Relaxed structures: P21/m PbTi3O7(101) on R-3m CdCl2(0001)

1 cell of PbTi3O7(101) on 4 of CdCl2(0001), with [010] along [1-210]; the film is strained by +0.9% and −0.4% in the plane and +0.1% along its normal. The learned potential PET-MAD placed the film on the substrate, for up to three pairs of terminations. DFT then relaxed up to 6 Å on each side of the interface, with the rest of the substrate held and the rest of the film rigid, and the same atoms of each slab alone.

The interface (16 Cd, 32 Cl, 56 O, 8 Pb and 24 Ti atoms), relaxed in r2SCAN+rVV10:
136
Lattice="3.8401 0 0 0 13.3026 0 0 0 57.6" pbc="T T F"
Cl 1.917 1.107 6.813
Cl 3.837 4.432 6.813
Cl 1.917 7.758 6.813
Cl 3.837 11.084 6.813
Cd 3.838 -0.001 8.257
Cd 1.918 3.325 8.257
Cd 3.838 6.651 8.257
Cd 1.918 9.976 8.257
Cl 3.838 2.217 9.692
Cl 1.918 5.542 9.692
Cl 3.838 8.868 9.692
Cl 1.918 12.194 9.692
Cl 0 0 12.654
Cl 1.92 3.326 12.654
Cl 0 6.651 12.654
Cl 1.92 9.977 12.654
Cd 0 2.217 14.094
Cd 1.92 5.543 14.094
Cd 0 8.868 14.094
Cd 1.92 12.194 14.094
Cl 1.92 1.109 15.533
Cl 0 4.434 15.533
Cl 1.92 7.76 15.533
Cl 0 11.085 15.533
Cl 0 2.217 18.446
Cl 1.92 5.543 18.446
Cl 0 8.868 18.446
Cl 1.92 12.194 18.446
Cd 1.92 1.109 19.886
Cd 0 4.434 19.886
Cd 1.92 7.76 19.886
Cd 0 11.085 19.886
Cl 0 0 21.325
Cl 1.92 3.326 21.325
Cl 0 6.651 21.325
Cl 1.92 9.977 21.325
Cl 3.821 4.39 24.095
Cl 1.9 1.107 24.188
Cl 1.898 7.961 24.419
Cl 3.816 10.937 25.034
Cd 3.818 6.604 25.446
Cd 1.9 3.365 25.599
Cd 3.818 0.148 25.674
Cd 1.895 10.097 26.68
Cl 1.898 5.513 26.994
Cl 3.819 2.393 27.094
Cl 1.896 12.826 27.334
Cl 3.814 8.378 27.428
O 1.891 10.363 28.883
Ti 1.886 11.788 29.945
O 3.807 12.207 29.92
Pb 3.796 8.909 30.219
O 1.886 0.493 30.381
O 1.883 7.525 30.563
Ti 3.806 0.748 30.772
O 3.805 2.602 30.883
O 1.887 10.778 31.533
O 1.884 4.667 31.559
Ti 3.804 4.225 31.753
O 3.804 6.239 32.066
Ti 1.883 6.601 32.091
O 3.805 0.222 32.466
O 1.884 8.435 33.121
Ti 1.884 10.281 33.265
O 3.804 3.649 33.438
O 3.805 10.515 33.714
Pb 1.885 2.02 33.783
O 1.884 12.215 33.953
O 1.885 6.126 34.147
Ti 3.805 12.559 34.106
O 3.804 0.875 34.98
Ti 1.887 7.69 35.055
O 3.804 8.051 35.233
Pb 3.804 4.847 35.413
O 1.884 9.753 35.429
O 1.886 3.312 35.721
Ti 3.805 9.953 35.905
O 3.804 11.874 36.039
O 1.884 6.761 36.75
Ti 3.807 0.357 36.923
O 1.884 0.703 36.944
O 3.805 2.298 37.432
Ti 1.884 2.643 37.452
O 3.805 9.541 37.627
O 1.883 4.427 38.337
Ti 1.886 6.346 38.472
O 3.802 12.987 38.653
O 3.805 6.548 38.944
Pb 1.885 11.451 38.959
O 1.885 8.251 39.144
Ti 3.803 8.609 39.325
O 1.885 2.137 39.412
O 3.803 10.182 40.204
Ti 1.887 3.708 40.293
O 3.804 4.07 40.471
Pb 3.804 0.865 40.651
O 1.884 5.771 40.667
O 1.886 12.633 40.96
Ti 3.805 5.971 41.144
O 3.804 7.892 41.278
O 1.884 2.779 41.988
Ti 3.807 9.678 42.161
O 1.884 10.024 42.183
O 3.805 11.619 42.67
Ti 1.884 11.964 42.691
O 3.805 5.559 42.865
O 1.883 0.445 43.575
Ti 1.886 2.365 43.711
O 3.802 9.005 43.892
O 3.805 2.567 44.182
Pb 1.885 7.47 44.197
O 1.885 4.269 44.382
Ti 3.803 4.627 44.563
O 1.885 11.458 44.651
O 3.786 6.183 45.47
Ti 1.899 13.056 45.536
O 3.805 0.1 45.698
Pb 3.805 10.281 45.826
O 1.892 1.8 45.907
O 1.873 8.669 46.163
Ti 3.814 2.057 46.35
O 3.805 3.888 46.48
O 1.881 12.059 47.166
Ti 3.764 5.665 47.557
O 1.855 6.063 47.562
Ti 1.864 8.064 47.843
O 0.035 1.643 48.109
O 3.78 7.627 48.062
O 1.866 9.664 48.762
Ti 1.875 11.522 48.858
O 3.75 4.72 49.061
O 3.8 11.76 49.321
O 1.88 0.08 49.642
Ti 3.771 0.505 49.612
Pb 1.534 3.253 49.669
O 0.009 1.773 50.789

The strained slab of P21/m PbTi3O7(101) alone (56 O, 8 Pb and 24 Ti atoms), relaxed in r2SCAN+rVV10:
88
Lattice="3.8401 0 0 0 13.3026 0 0 0 35.84" pbc="T T F"
O 1.936 10.575 6.929
Pb 3.424 9.062 8.053
Ti 1.856 11.821 8.118
O 3.803 12.245 8.102
O 1.879 0.559 8.418
O 1.819 7.613 8.676
Ti 3.796 0.798 8.88
O 3.785 2.652 8.976
O 1.969 10.649 9.608
O 1.853 4.71 9.656
Ti 3.778 4.269 9.874
O 3.769 6.264 10.17
Ti 1.831 6.66 10.181
O 3.802 0.263 10.574
O 1.884 8.428 11.252
Ti 1.891 10.261 11.377
O 3.788 3.659 11.549
O 3.811 10.516 11.819
Pb 1.878 2.037 11.894
O 1.885 12.213 12.023
Ti 3.8 12.564 12.208
O 1.866 6.13 12.255
O 3.8 0.871 13.089
Ti 1.886 7.688 13.167
O 3.803 8.049 13.346
Pb 3.803 4.845 13.525
O 1.883 9.751 13.542
O 1.885 3.31 13.834
Ti 3.804 9.951 14.018
O 3.803 11.872 14.152
O 1.883 6.759 14.862
Ti 3.806 0.355 15.035
O 1.883 0.701 15.057
O 3.804 2.296 15.544
Ti 1.883 2.641 15.565
O 3.805 9.539 15.739
O 1.882 4.425 16.449
Ti 1.885 6.344 16.585
O 3.801 12.985 16.766
O 3.804 6.546 17.056
Pb 1.884 11.449 17.071
O 1.884 8.248 17.256
Ti 3.803 8.607 17.438
O 1.885 2.135 17.525
O 3.802 10.18 18.316
Ti 1.886 3.706 18.406
O 3.803 4.067 18.584
Pb 3.803 0.863 18.764
O 1.883 5.769 18.78
O 1.885 12.63 19.072
Ti 3.804 5.969 19.256
O 3.803 7.89 19.39
O 1.883 2.777 20.101
Ti 3.806 9.675 20.274
O 1.883 10.022 20.295
O 3.804 11.616 20.783
Ti 1.883 11.962 20.803
O 3.805 5.557 20.978
O 1.882 0.443 21.688
Ti 1.885 2.362 21.823
O 3.801 9.003 22.004
O 3.804 2.564 22.295
Pb 1.884 7.467 22.31
O 1.884 4.266 22.495
Ti 3.803 4.625 22.676
O 1.885 11.456 22.763
O 3.785 6.181 23.582
Ti 1.898 13.054 23.648
O 3.805 0.097 23.811
Pb 3.804 10.278 23.938
O 1.891 1.798 24.019
O 1.872 8.667 24.275
Ti 3.814 2.054 24.462
O 3.804 3.885 24.592
O 1.881 12.057 25.279
Ti 3.763 5.662 25.669
O 1.854 6.061 25.674
Ti 1.863 8.061 25.955
O 0.034 1.641 26.221
O 3.779 7.625 26.175
O 1.865 9.662 26.874
Ti 1.874 11.52 26.971
O 3.749 4.718 27.174
O 3.799 11.758 27.434
Ti 3.77 0.503 27.724
O 1.88 0.078 27.755
Pb 1.533 3.251 27.782
O 0.009 1.771 28.901
